Relaxed structures from a DFT study of these cases:
- a regular Si-Si bond with added S near the interface of SiO2 on Si(001) (model 2)
- a regular Si-Si bond near the interface of SiO2 on Si(001) (model 2)

They can include metastable forms and reference structures, such as a clean host or a free molecule. Learned potentials proposed many of the starting structures, and made any amorphous part.

A periodic cell (H6O84SSi167), relaxed in r2SCAN:
258
Lattice="12.1738 0 0 0 12.1738 0 0.0833 -0.0539 29.9199" pbc="T T T"
H 12.137 8.202 0.037
Si 9.07 6.973 0.191
Si 7.019 10.767 0.535
Si 4.114 5.274 0.675
O 7.858 7.958 0.657
Si 0.945 0.427 0.806
O 8.615 5.599 0.915
O 3.895 6.833 1.048
H 3.529 1.254 1.144
Si 10.055 3.025 1.062
Si 11.174 7.776 1.068
O 2.059 11.446 1.131
Si 4.915 1.783 1.221
Si 0.021 4.107 1.202
Si 10.916 11.663 1.24
Si 7.327 8.868 1.934
O 3.008 9.131 1.872
Si 6.158 0.08 2.206
Si 8.746 4.614 2.216
Si 1.144 2.357 2.281
Si 4.748 3.785 2.369
Si 12.067 6.089 2.437
Si 3.56 7.681 2.403
Si 11.009 9.676 2.445
Si 2.53 10.592 2.443
Si 9.932 1.173 2.461
Si 6.754 4.304 3.52
Si 5.605 8.032 3.498
Si 7.945 0.69 3.619
Si 9.049 9.218 3.605
Si 4.367 11.526 3.605
Si 2.965 3.033 3.667
Si 1.81 6.704 3.68
Si 10.29 5.487 3.801
Si 0.651 10.249 3.809
Si 11.658 1.84 3.855
Si 6.153 6.159 4.881
Si 3.698 1.198 4.958
Si 7.333 2.511 4.971
Si 2.411 4.872 5.031
Si 9.663 7.381 5.026
Si 4.961 9.747 5.004
Si 8.514 11.026 5
Si 10.995 3.688 5.138
Si 1.243 8.46 5.148
Si 0.069 12.137 5.108
Si 5.513 1.867 6.326
Si 4.314 5.514 6.284
Si 1.917 0.603 6.393
Si 9.137 3.071 6.406
Si 7.881 6.741 6.386
Si 11.525 7.923 6.415
Si 3.124 9.129 6.384
Si 6.727 10.398 6.389
Si 10.359 11.574 6.383
Si 0.639 4.307 6.465
Si 6.125 0.056 7.718
Si 9.772 1.232 7.738
Si 1.28 2.439 7.749
Si 4.915 3.697 7.69
Si 8.53 4.913 7.743
Si 3.709 7.307 7.72
Si 7.31 8.571 7.75
Si 2.516 10.967 7.746
Si 12.172 6.127 7.799
Si 10.966 9.768 7.762
Si 7.957 0.623 9.085
Si 11.615 1.825 9.096
Si 3.104 3.08 9.086
Si 6.719 4.289 9.101
Si 10.347 5.505 9.133
Si 1.868 6.754 9.097
Si 5.493 7.956 9.105
Si 9.139 9.162 9.11
Si 0.655 10.392 9.079
Si 4.321 11.622 9.099
Si 7.332 2.429 10.435
Si 10.976 3.647 10.441
Si 2.491 4.913 10.431
Si 6.135 6.142 10.448
Si 0.056 0.013 10.489
Si 3.7 1.257 10.476
Si 9.763 7.359 10.474
Si 1.275 8.599 10.454
Si 4.909 9.804 10.455
Si 8.564 10.993 10.474
Si 0.642 4.304 11.749
Si 5.536 1.829 11.834
Si 9.153 3.004 11.792
Si 4.32 5.527 11.798
Si 7.942 6.763 11.831
Si 11.602 8.024 11.795
Si 3.082 9.249 11.825
Si 6.732 10.399 11.815
Si 1.884 0.636 11.863
Si 10.402 11.562 11.854
Si 0.044 6.17 13.044
Si 1.257 2.515 13.137
Si 4.98 3.694 13.145
Si 8.545 4.862 13.077
Si 3.745 7.407 13.098
Si 6.061 -0.02 13.228
Si 9.733 1.186 13.201
Si 7.4 8.636 13.196
Si 11.028 9.779 13.293
Si 2.462 11.003 13.314
Si 10.367 5.546 14.339
Si 1.871 6.823 14.345
Si 3.136 3.096 14.442
Si 11.598 1.85 14.476
Si 6.803 4.296 14.544
Si 5.567 8.002 14.487
Si 7.896 0.51 14.564
Si 9.197 9.185 14.671
Si 0.636 10.421 14.739
Si 4.291 11.545 14.72
Si 11.221 3.828 15.643
Si 2.761 5.089 15.604
Si 7.342 2.387 15.821
Si 6.44 6.26 15.805
Si 9.505 7.144 15.841
Si 3.616 1.321 15.905
Si 1.223 8.439 15.946
Si 12.148 0.199 16.022
Si 4.897 9.616 16.092
Si 8.517 10.973 16.121
O 7.96 6.716 16.39
Si 0.878 4.589 16.832
Si 4.344 6.121 17.027
Si 5.488 1.986 17.133
Si 11.601 7.324 17.096
Si 10.094 0.226 17.251
Si 1.791 0.95 17.339
Si 3.261 8.281 17.28
S 10.157 4.036 17.523
O 0.239 5.961 17.492
Si 6.784 9.99 17.519
Si 8.935 2.326 17.557
O 5.349 3.375 17.972
O 5.862 0.85 18.221
H 2.202 11.986 18.202
Si 1.519 3.065 18.465
Si 4.335 4.438 18.649
O 11.376 7.976 18.56
O 3.02 8.567 18.887
O 2.964 3.638 18.993
Si 6.032 11.63 18.998
O 8.307 2.454 19.081
O 9.933 10.081 19.09
Si 7.313 8.421 19.32
O 8.837 7.796 19.396
Si 10.527 11.562 19.373
O 6.237 7.2 19.482
Si 10.256 8.573 19.53
O 4.585 11.28 19.65
O 0.55 3.063 19.761
O 12.104 11.577 19.814
O 4.973 4.936 20.051
O 7.111 11.83 20.183
Si 2.939 8.321 20.491
H 7.151 9.261 20.533
Si 8.715 2.84 20.609
Si 5.398 6.385 20.624
O 10.32 2.832 20.727
O 9.704 12.109 20.656
O 2.355 -0.026 20.783
O 1.431 7.916 20.909
O 4.046 7.222 20.961
O 10.952 8.646 20.977
Si 3.685 11.229 20.986
Si 11.882 2.758 21.094
O 8.136 4.268 21.109
Si 0.77 12.067 21.128
Si 8.209 0.111 21.267
O 3.263 9.699 21.257
O 0.181 1.308 21.627
O 8.082 1.7 21.578
Si 12.193 7.896 21.703
O 11.72 6.356 21.773
O 6.346 6.059 21.904
O 4.579 11.717 22.234
O 12.165 3.809 22.273
O 0.633 11.001 22.311
Si 7.235 4.777 22.37
H 8.039 11.519 22.496
O 6.311 3.533 22.835
Si 11.956 5.26 22.922
O 0.12 8.619 23.16
O 8.163 5.191 23.637
Si 12.201 10.192 23.554
O 1.112 5.718 23.699
Si 4.576 -0.014 23.784
O 4.887 1.56 23.817
O 10.68 10.712 23.781
O 10.748 5.328 23.977
Si 6.009 2.653 24.155
O 3.113 11.851 24.397
Si 9.391 4.778 24.617
O 5.702 11.391 24.637
O 9.547 3.166 24.714
O 7.296 1.883 24.788
O 8.188 10.575 24.811
O 6.264 8.858 24.948
O 0.928 10.462 24.881
O 3.184 5.197 25.05
O 5.559 6.314 24.981
Si 9.7 11.077 25.02
O 9.608 0.523 25.18
O 5.412 3.689 25.234
Si 1.596 5.381 25.187
Si 8.799 1.912 25.405
Si 6.695 10.36 25.362
Si 2.356 10.942 25.488
O 0.91 3.965 25.626
Si 4.683 5.078 25.56
Si 6.013 7.578 25.884
O 3.285 9.679 25.888
O 9.198 5.438 26.086
O 1.222 6.621 26.167
O 10.312 10.204 26.231
O 2.881 2.423 26.496
O 7.367 7.238 26.697
O 0.421 1.542 26.825
Si 1.357 2.89 26.76
O 2.131 11.743 26.871
O 8.737 2.216 26.991
O 4.844 7.899 26.953
O 6.632 10.513 26.992
H 3.605 2.609 27.104
O 4.674 5.185 27.175
Si 8.261 6.021 27.268
Si 3.707 8.98 27.297
O 11.993 8.496 27.492
Si 1.06 7.418 27.571
Si 11.117 9.874 27.578
Si 0.894 0.221 27.673
O 7.277 4.817 27.75
O 2.4 8.269 27.927
O 12.008 11.196 27.884
O 5.406 2.921 28.086
O 1.197 3.666 28.152
Si 5.748 4.513 28.166
O 5.471 0.291 28.265
O 4.381 10.047 28.329
Si 5.797 10.862 28.365
O 9.284 0.159 28.478
Si 8.859 1.723 28.509
O 9.134 6.604 28.507
O 0.89 6.256 28.705
O 9.986 9.788 28.761
Si 5.843 1.673 29.036
O 1.288 0.751 29.155
O 7.441 1.808 29.275
Si 1.317 4.783 29.29
O 9.853 2.664 29.372
O 5.506 5.124 29.633
Si 9.384 11.107 29.575
O 2.881 4.76 29.768

A periodic cell (H6O84SSi167), relaxed in r2SCAN:
258
Lattice="12.1738 0 0 0 12.1738 0 0.0833 -0.0539 29.9199" pbc="T T T"
H 12.098 8.17 0.051
Si 9.048 6.949 0.209
Si 7.028 10.751 0.536
O 7.827 7.935 0.647
Si 4.086 5.234 0.655
Si 0.914 0.418 0.828
O 8.574 5.578 0.929
O 3.817 6.782 1.04
H 3.508 1.228 1.092
Si 10.046 3.011 1.092
Si 11.14 7.752 1.089
O 2.021 11.421 1.13
Si 4.892 1.755 1.204
Si 0.009 4.096 1.214
Si 10.893 11.649 1.261
Si 7.292 8.838 1.929
O 2.955 9.089 1.868
Si 6.125 0.05 2.201
Si 8.708 4.586 2.226
Si 1.109 2.336 2.305
Si 4.714 3.75 2.362
Si 3.508 7.638 2.397
Si 2.487 10.555 2.438
Si 9.894 1.15 2.479
Si 12.027 6.062 2.46
Si 10.966 9.653 2.457
Si 6.713 4.263 3.529
Si 5.557 7.986 3.486
Si 7.9 0.657 3.627
Si 9.003 9.179 3.61
Si 4.328 11.486 3.598
Si 2.936 2.998 3.676
Si 1.768 6.666 3.695
Si 10.245 5.45 3.816
Si 0.611 10.214 3.814
Si 11.618 1.808 3.874
Si 6.097 6.116 4.887
Si 3.651 1.15 4.963
Si 7.278 2.468 4.985
Si 2.361 4.828 5.044
Si 9.603 7.34 5.035
Si 4.904 9.697 4.996
Si 8.455 10.984 5.002
Si 0.019 12.095 5.115
Si 10.937 3.647 5.156
Si 1.186 8.418 5.154
Si 5.457 1.813 6.341
Si 4.259 5.465 6.301
Si 1.865 0.548 6.402
Si 9.078 3.022 6.423
Si 7.822 6.694 6.398
Si 11.464 7.876 6.418
Si 3.067 9.077 6.383
Si 6.667 10.341 6.386
Si 10.3 11.529 6.381
Si 0.585 4.257 6.478
Si 6.057 -0.013 7.722
Si 9.709 1.174 7.749
Si 4.846 3.639 7.708
Si 3.64 7.259 7.731
Si 1.216 2.378 7.758
Si 8.46 4.861 7.76
Si 12.102 6.077 7.803
Si 7.241 8.522 7.762
Si 10.892 9.719 7.758
Si 2.444 10.899 7.752
Si 7.89 0.549 9.086
Si 11.553 1.757 9.111
Si 3.029 3.011 9.104
Si 6.648 4.23 9.12
Si 10.282 5.446 9.145
Si 1.789 6.704 9.102
Si 5.422 7.902 9.12
Si 9.073 9.114 9.116
Si 0.571 10.327 9.082
Si 4.25 11.542 9.1
Si 7.254 2.347 10.431
Si 2.394 4.856 10.428
Si 3.615 1.16 10.474
Si 10.91 3.579 10.45
Si 6.045 6.084 10.466
Si 9.683 7.305 10.474
Si 1.164 8.536 10.469
Si 4.828 9.737 10.484
Si 8.501 10.935 10.498
Si 12.158 12.109 10.508
Si 5.45 1.726 11.814
Si 9.08 2.909 11.778
Si 0.568 4.234 11.776
Si 4.209 5.465 11.797
Si 7.866 6.711 11.829
Si 11.498 7.935 11.832
Si 2.966 9.191 11.827
Si 6.665 10.338 11.834
Si 1.814 0.534 11.884
Si 10.338 11.497 11.894
Si 8.436 4.771 13.018
Si 1.209 2.424 13.132
Si 4.847 3.587 13.085
Si 12.058 6.06 13.097
Si 3.554 7.335 13.087
Si 9.713 1.146 13.24
Si 7.295 8.566 13.219
Si 10.931 9.692 13.335
Si 6.016 12.096 13.257
Si 2.393 10.911 13.373
Si 6.655 4.2 14.422
Si 10.196 5.394 14.378
Si 1.713 6.71 14.393
Si 5.374 7.961 14.418
Si 11.586 1.87 14.514
Si 3.076 2.971 14.455
Si 7.855 0.507 14.591
Si 9.083 9.168 14.734
Si 0.542 10.323 14.799
Si 4.263 11.463 14.759
Si 2.535 4.918 15.61
Si 6.072 6.12 15.627
Si 9.093 7 15.705
Si 7.393 2.454 15.802
Si 10.972 3.727 15.863
Si 12.141 0.158 16.023
Si 3.681 1.251 15.964
Si 1.155 8.328 16.032
Si 4.88 9.528 16.129
O 7.547 6.652 16.177
Si 8.482 11.004 16.182
Si 0.756 4.431 17.015
Si 4.13 5.979 16.998
Si 10.095 0.329 17.25
Si 5.6 1.983 17.177
Si 9.329 2.637 17.172
Si 3.222 8.204 17.297
Si 1.833 0.802 17.359
S 9.968 6.364 17.514
Si 11.933 7.163 17.597
Si 6.788 9.927 17.567
O 0.641 5.83 17.93
O 5.373 3.328 18.067
O 6.118 0.846 18.212
H 2.207 11.79 18.174
Si 1.553 2.873 18.52
O 9.049 3.317 18.658
Si 4.3 4.374 18.683
O 2.984 8.498 18.902
O 11.719 8.011 18.959
O 10.311 10.172 18.989
Si 6.056 11.615 18.999
O 2.97 3.511 19.054
Si 10.609 11.713 19.382
O 6.463 7.099 19.519
Si 7.396 8.452 19.463
O 4.558 11.471 19.611
O 8.987 8.113 19.739
Si 10.483 8.75 19.713
O 0.538 2.878 19.785
O 12.152 11.876 19.895
O 4.923 4.983 20.044
O 7.098 11.661 20.241
Si 8.917 3.152 20.264
Si 3.016 8.357 20.521
O 7.945 1.911 20.594
Si 5.485 6.384 20.622
H 6.953 9.242 20.631
O 9.676 12.1 20.655
O 2.402 0.122 20.858
O 10.362 2.817 20.898
Si 8.168 0.377 21.049
O 8.296 4.457 21.003
O 4.212 7.34 20.955
Si 3.713 11.337 20.978
O 1.567 7.924 21.09
Si 0.828 0.037 21.245
Si 11.941 2.788 21.191
O 11.137 8.944 21.174
O 3.303 9.797 21.172
Si 0.139 8.039 21.849
O 0.257 1.409 21.883
O 6.361 5.984 21.933
O 11.693 6.546 21.877
O 0.103 3.991 22.188
O 4.622 11.736 22.245
Si 7.379 4.776 22.315
O 0.721 11.056 22.346
H 7.984 0.205 22.492
O 6.604 3.416 22.75
Si 12.007 5.38 22.937
O 0.281 8.714 23.324
O 8.271 5.217 23.598
Si 0.112 10.301 23.624
O 1.169 5.821 23.711
Si 4.643 0.03 23.786
O 4.989 1.598 23.771
O 10.751 10.791 23.799
O 10.834 5.325 24.029
Si 6.142 2.658 24.104
O 3.19 11.95 24.449
Si 9.453 4.794 24.626
O 5.753 11.422 24.646
O 9.592 3.181 24.736
O 7.365 1.864 24.825
O 8.242 10.643 24.78
O 5.611 6.368 24.947
O 6.344 8.892 24.946
O 3.252 5.208 24.994
O 0.971 10.648 24.956
Si 9.758 11.111 25.035
O 5.531 3.763 25.099
Si 1.669 5.407 25.175
O 9.69 0.55 25.254
Si 8.862 1.928 25.448
Si 6.761 10.398 25.356
Si 4.756 5.107 25.496
Si 2.429 11.048 25.543
O 0.979 3.98 25.575
Si 6.059 7.613 25.873
O 3.315 9.741 25.9
O 9.217 5.454 26.088
O 1.308 6.61 26.206
O 10.341 10.189 26.226
O 2.925 2.517 26.546
Si 1.376 2.927 26.749
O 7.388 7.248 26.716
O 0.47 1.558 26.805
O 4.866 7.924 26.918
O 8.775 2.25 27.027
O 6.698 10.532 26.988
O 2.227 11.815 26.952
O 4.733 5.177 27.113
H 3.616 2.639 27.206
Si 8.28 6.026 27.276
Si 3.743 9.009 27.289
O 12.041 8.504 27.494
Si 1.113 7.43 27.591
Si 11.16 9.881 27.572
Si 0.926 0.253 27.687
O 7.304 4.819 27.765
O 2.444 8.298 27.935
O 12.052 11.209 27.854
O 5.431 2.922 28.073
O 1.101 3.711 28.12
Si 5.767 4.516 28.149
O 5.518 0.297 28.25
O 4.435 10.057 28.327
Si 5.849 10.87 28.357
O 9.281 0.155 28.486
Si 8.875 1.725 28.534
O 9.151 6.592 28.523
O 0.932 6.288 28.744
O 10.028 9.796 28.756
Si 5.864 1.678 29.033
O 1.247 0.787 29.186
O 7.456 1.825 29.298
Si 1.299 4.784 29.289
O 9.878 2.647 29.4
O 5.48 5.124 29.61
Si 9.396 11.096 29.574
O 2.873 4.684 29.731

A periodic cell (H6O84SSi167, charge +2), relaxed in r2SCAN:
258
Lattice="12.1738 0 0 0 12.1738 0 0.0833 -0.0539 29.9199" pbc="T T T"
H 12.113 8.162 0.063
Si 9.05 6.925 0.199
Si 7.019 10.736 0.52
Si 4.095 5.223 0.648
O 7.835 7.907 0.666
Si 0.915 0.403 0.821
O 8.587 5.55 0.923
H 3.508 1.214 1.1
Si 10.056 2.989 1.088
O 3.831 6.77 1.056
Si 11.14 7.732 1.081
O 2.015 11.404 1.144
Si 4.895 1.74 1.193
Si 0.018 4.077 1.201
Si 10.891 11.631 1.26
Si 7.29 8.83 1.916
O 2.946 9.07 1.896
Si 6.126 0.031 2.192
Si 8.714 4.565 2.221
Si 1.114 2.32 2.301
Si 4.721 3.733 2.353
Si 12.03 6.041 2.45
Si 3.512 7.621 2.403
Si 2.483 10.541 2.445
Si 9.892 1.126 2.482
Si 10.955 9.628 2.452
Si 6.715 4.245 3.524
Si 5.565 7.972 3.502
Si 7.898 0.639 3.629
Si 8.994 9.164 3.622
Si 4.336 11.475 3.602
Si 2.944 2.981 3.667
Si 1.758 6.639 3.703
Si 10.249 5.431 3.814
Si 0.592 10.2 3.823
Si 11.62 1.799 3.868
Si 6.103 6.097 4.886
Si 3.656 1.134 4.964
Si 7.279 2.452 4.984
Si 2.372 4.802 5.043
Si 9.604 7.318 5.028
Si 4.901 9.681 4.997
Si 8.45 10.967 5.009
Si 1.186 8.395 5.149
Si 12.184 12.078 5.118
Si 10.945 3.632 5.158
Si 5.46 1.804 6.343
Si 4.258 5.454 6.303
Si 1.866 0.545 6.397
Si 9.076 3.013 6.42
Si 7.815 6.683 6.405
Si 11.451 7.865 6.423
Si 3.058 9.068 6.389
Si 6.662 10.336 6.398
Si 10.297 11.519 6.394
Si 0.588 4.247 6.48
Si 4.852 3.629 7.707
Si 3.639 7.242 7.732
Si 6.051 12.151 7.732
Si 9.707 1.167 7.752
Si 1.223 2.367 7.759
Si 8.468 4.85 7.757
Si 12.111 6.066 7.801
Si 7.237 8.508 7.765
Si 10.889 9.7 7.767
Si 2.434 10.884 7.754
Si 7.888 0.549 9.09
Si 11.554 1.757 9.106
Si 3.034 3.011 9.102
Si 6.644 4.23 9.119
Si 10.275 5.447 9.144
Si 1.781 6.707 9.107
Si 5.406 7.902 9.125
Si 9.061 9.112 9.128
Si 0.57 10.326 9.092
Si 4.241 11.544 9.104
Si 7.256 2.35 10.427
Si 10.919 3.579 10.443
Si 2.398 4.852 10.423
Si 3.613 1.16 10.475
Si 6.048 6.082 10.462
Si 9.683 7.296 10.479
Si 1.161 8.526 10.482
Si 4.818 9.729 10.495
Si 8.498 10.931 10.505
Si 12.155 12.107 10.508
Si 5.452 1.735 11.817
Si 9.079 2.919 11.775
Si 0.564 4.242 11.773
Si 4.198 5.474 11.794
Si 7.849 6.719 11.835
Si 11.487 7.947 11.838
Si 2.954 9.202 11.843
Si 6.658 10.346 11.838
Si 1.811 0.545 11.883
Si 10.339 11.505 11.895
Si 8.438 4.777 13.016
Si 1.213 2.432 13.129
Si 4.851 3.6 13.076
Si 12.057 6.064 13.094
Si 3.557 7.331 13.101
Si 9.72 1.154 13.235
Si 7.295 8.569 13.229
Si 10.927 9.7 13.343
Si 6.018 12.103 13.26
Si 2.386 10.924 13.38
Si 6.645 4.215 14.428
Si 10.188 5.411 14.377
Si 1.693 6.727 14.4
Si 5.366 7.987 14.428
Si 11.586 1.887 14.516
Si 3.071 2.989 14.459
Si 7.863 0.522 14.59
Si 9.08 9.186 14.743
Si 0.537 10.342 14.804
Si 4.264 11.478 14.759
Si 2.552 4.941 15.608
Si 6.072 6.135 15.634
Si 9.093 7.011 15.718
Si 7.402 2.468 15.798
Si 10.975 3.747 15.856
Si 12.139 0.175 16.028
Si 3.684 1.264 15.959
Si 1.15 8.346 16.036
Si 4.88 9.552 16.14
O 7.545 6.664 16.176
Si 8.481 11.02 16.194
Si 0.755 4.45 17.011
Si 4.126 6.005 17.005
Si 5.605 1.998 17.181
Si 9.33 2.653 17.181
Si 10.099 0.343 17.264
Si 3.218 8.229 17.303
Si 1.836 0.819 17.359
S 9.968 6.353 17.514
Si 11.924 7.179 17.597
Si 6.788 9.943 17.579
O 0.642 5.848 17.917
O 5.379 3.355 18.044
O 6.12 0.862 18.209
H 2.223 11.812 18.172
Si 1.558 2.887 18.523
O 9.046 3.342 18.652
Si 4.308 4.389 18.687
O 11.708 8.04 18.942
O 2.98 8.512 18.901
O 2.978 3.521 19.04
O 10.287 10.191 18.997
Si 6.055 11.634 19.009
Si 10.608 11.725 19.403
O 6.456 7.115 19.523
Si 7.397 8.459 19.478
O 4.557 11.489 19.607
O 8.988 8.113 19.723
Si 10.476 8.768 19.718
O 0.528 2.896 19.765
O 12.155 11.881 19.892
O 4.928 4.997 20.041
O 7.107 11.675 20.238
Si 8.913 3.173 20.266
Si 3.011 8.37 20.525
O 7.943 1.926 20.576
Si 5.484 6.397 20.634
H 6.966 9.262 20.639
O 9.678 12.125 20.668
O 2.402 0.134 20.847
O 10.361 2.835 20.886
O 8.288 4.473 21.001
O 4.204 7.348 20.951
Si 3.712 11.351 20.98
Si 8.166 0.4 21.057
O 1.559 7.937 21.078
Si 0.831 0.047 21.246
Si 11.939 2.804 21.184
O 11.135 8.954 21.172
O 3.304 9.81 21.166
O 0.257 1.425 21.866
O 6.358 5.994 21.938
O 11.691 6.558 21.875
Si 0.137 8.049 21.852
O 0.112 4.007 22.17
O 4.624 11.748 22.242
Si 7.377 4.784 22.322
O 0.724 11.07 22.348
H 7.973 0.236 22.497
O 6.604 3.422 22.751
Si 12.011 5.389 22.933
O 0.287 8.725 23.322
O 8.274 5.221 23.599
Si 0.115 10.311 23.626
O 1.173 5.825 23.708
Si 4.645 0.035 23.788
O 4.989 1.602 23.772
O 10.753 10.795 23.797
O 10.839 5.321 24.022
Si 6.144 2.659 24.106
O 3.193 11.948 24.449
Si 9.459 4.792 24.623
O 5.756 11.423 24.641
O 9.595 3.179 24.737
O 7.367 1.862 24.822
O 8.245 10.639 24.774
O 5.609 6.364 24.944
O 6.343 8.889 24.939
O 3.251 5.196 24.996
O 0.97 10.653 24.961
Si 9.759 11.11 25.033
O 5.538 3.761 25.108
Si 1.668 5.399 25.17
O 9.691 0.547 25.259
Si 6.763 10.394 25.344
Si 8.864 1.926 25.444
Si 4.755 5.104 25.494
Si 2.432 11.046 25.542
O 0.974 3.973 25.57
Si 6.06 7.61 25.866
O 3.314 9.735 25.897
O 9.227 5.453 26.086
O 1.308 6.597 26.208
O 10.341 10.187 26.226
O 2.922 2.492 26.532
Si 1.378 2.915 26.735
O 7.39 7.246 26.712
O 0.466 1.549 26.808
O 4.871 7.921 26.917
O 8.773 2.244 27.028
O 6.7 10.527 26.981
O 2.229 11.806 26.957
O 4.731 5.175 27.115
H 3.62 2.642 27.178
Si 8.282 6.022 27.263
Si 3.741 8.999 27.282
O 12.042 8.494 27.499
Si 1.115 7.422 27.585
Si 11.165 9.872 27.564
Si 0.926 0.243 27.682
O 7.31 4.816 27.765
O 2.447 8.287 27.936
O 12.051 11.2 27.866
O 5.436 2.919 28.074
O 1.119 3.7 28.114
Si 5.773 4.514 28.14
O 5.516 0.29 28.248
O 4.431 10.048 28.327
Si 5.84 10.863 28.334
O 9.281 0.142 28.489
Si 8.874 1.713 28.528
O 9.151 6.586 28.519
O 0.932 6.283 28.748
O 10.033 9.779 28.757
Si 5.869 1.672 29.02
O 1.247 0.774 29.19
O 7.459 1.809 29.304
Si 1.307 4.778 29.273
O 9.883 2.624 29.406
O 5.487 5.116 29.61
Si 9.396 11.076 29.56
O 2.872 4.68 29.746
